Relaxed crystal structures

Hf10In3Sb3 (P-62m), relaxed in r2SCAN:
{"group": "P-62m", "cell": {"a": 8.399, "c": 5.694}, "sites": [["Hf", "3f", 0.2472, 0, 0], ["Hf", "3g", 0.7578, 0, 0.5], ["Hf", "4h", "1/3", "2/3", 0.2489], ["In", "3f", 0.6088, 0, 0], ["Sb", "3g", 0.3942, 0, 0.5]]}
